Relaxed crystal structures

AgBeGaO3 (R3m), relaxed in r2SCAN:
{"group": "R3m", "cell": {"a": 2.901, "c": 25.226}, "sites": [["Ag", "3a", 0, 0, 0], ["Ga", "3a", 0, 0, 0.7911], ["Be", "3a", 0, 0, 0.5637], ["O", "3a", 0, 0, 0.0836], ["O", "3a", 0, 0, 0.4992], ["O", "3a", 0, 0, 0.9157]]}

Rb2AgTaO4 (P4/mmm), relaxed in r2SCAN:
{"group": "P4/mmm", "cell": {"a": 4.071, "c": 7.97}, "sites": [["Ag", "1a", 0, 0, 0], ["Rb", "2h", 0.5, 0.5, 0.2434], ["Ta", "1b", 0, 0, 0.5], ["O", "2e", 0, 0.5, 0.5], ["O", "2g", 0, 0, 0.2534]]}

Rb2AgSbO4 (P4/mmm), relaxed in r2SCAN:
{"group": "P4/mmm", "cell": {"a": 4.083, "c": 7.974}, "sites": [["Ag", "1a", 0, 0, 0], ["Rb", "2h", 0.5, 0.5, 0.2451], ["Sb", "1b", 0, 0, 0.5], ["O", "2e", 0, 0.5, 0.5], ["O", "2g", 0, 0, 0.2543]]}

K2AgSbO4 (P4/mmm), relaxed in r2SCAN:
{"group": "P4/mmm", "cell": {"a": 4.001, "c": 7.96}, "sites": [["Ag", "1a", 0, 0, 0], ["K", "2h", 0.5, 0.5, 0.2588], ["Sb", "1b", 0, 0, 0.5], ["O", "2e", 0, 0.5, 0.5], ["O", "2g", 0, 0, 0.2535]]}

Ba2AgGaO4 (P4/mmm), relaxed in r2SCAN:
{"group": "P4/mmm", "cell": {"a": 3.958, "c": 8.405}, "sites": [["Ag", "1a", 0, 0, 0], ["Ba", "2h", 0.5, 0.5, 0.2769], ["Ga", "1b", 0, 0, 0.5], ["O", "2e", 0, 0.5, 0.5], ["O", "2g", 0, 0, 0.2419]]}

BaAg2SiO4 (I222), relaxed in r2SCANh:
{"group": "I222", "cell": {"a": 5.807, "b": 5.827, "c": 6.915}, "sites": [["Ba", "2a", 0, 0, 0], ["Si", "2c", 0, 0, 0.5], ["Ag", "4j", 0, 0.5, 0.2418], ["O", "8k", 0.1636, 0.1639, 0.3645]]}

LiLa2AgO4 (P4/mmm), relaxed in r2SCANh:
{"group": "P4/mmm", "cell": {"a": 3.675, "c": 8.837}, "sites": [["Ag", "1a", 0, 0, 0], ["La", "2h", 0.5, 0.5, 0.3144], ["Li", "1b", 0, 0, 0.5], ["O", "2e", 0, 0.5, 0.5], ["O", "2g", 0, 0, 0.2299]]}

LiAc2AgO4 (P4/mmm), relaxed in r2SCANh:
{"group": "P4/mmm", "cell": {"a": 3.789, "c": 8.956}, "sites": [["Ag", "1a", 0, 0, 0], ["Ac", "2h", 0.5, 0.5, 0.3094], ["Li", "1b", 0, 0, 0.5], ["O", "2e", 0, 0.5, 0.5], ["O", "2g", 0, 0, 0.2266]]}

LiAc2AgO4 (P4/mmm), relaxed in r2SCAN:
{"group": "P4/mmm", "cell": {"a": 3.798, "c": 8.949}, "sites": [["Ag", "1a", 0, 0, 0], ["Ac", "2h", 0.5, 0.5, 0.3089], ["Li", "1b", 0, 0, 0.5], ["O", "2e", 0, 0.5, 0.5], ["O", "2g", 0, 0, 0.2272]]}

LiAc2AgO4 (P21), relaxed in r2SCAN:
{"group": "P2_1", "cell": {"a": 6.276, "b": 6.404, "c": 6.349, "beta": 104.01}, "sites": [["Ac", "2a", 0.2942, 0.04, 0.9464], ["Ac", "2a", 0.6946, 0.9141, 0.5597], ["Ag", "2a", 0.168, 0.5579, 0.874], ["Li", "2a", 0.8483, 0.3414, 0.5235], ["O", "2a", 0.0735, 0.323, 0.0724], ["O", "2a", 0.9371, 0.6106, 0.4403], ["O", "2a", 0.4372, 0.7395, 0.2442], ["O", "2a", 0.5932, 0.2293, 0.2776]]}

LiAc2AgO4 (P-1), relaxed in r2SCAN:
{"group": "P-1", "cell": {"a": 6.188, "b": 6.452, "c": 6.341, "alpha": 86.88, "beta": 101.27, "gamma": 91.53}, "sites": [["Ac", "2i", 0.287, 0.0521, 0.2072], ["Ac", "2i", 0.7065, 0.5786, 0.3139], ["Ag", "2i", 0.1802, 0.5731, 0.1432], ["Li", "2i", 0.8097, 0.1394, 0.2654], ["O", "2i", 0.0482, 0.3371, 0.3289], ["O", "2i", 0.9057, 0.8832, 0.1849], ["O", "2i", 0.4386, 0.7617, 0.4999], ["O", "2i", 0.589, 0.2538, 0.0159]]}
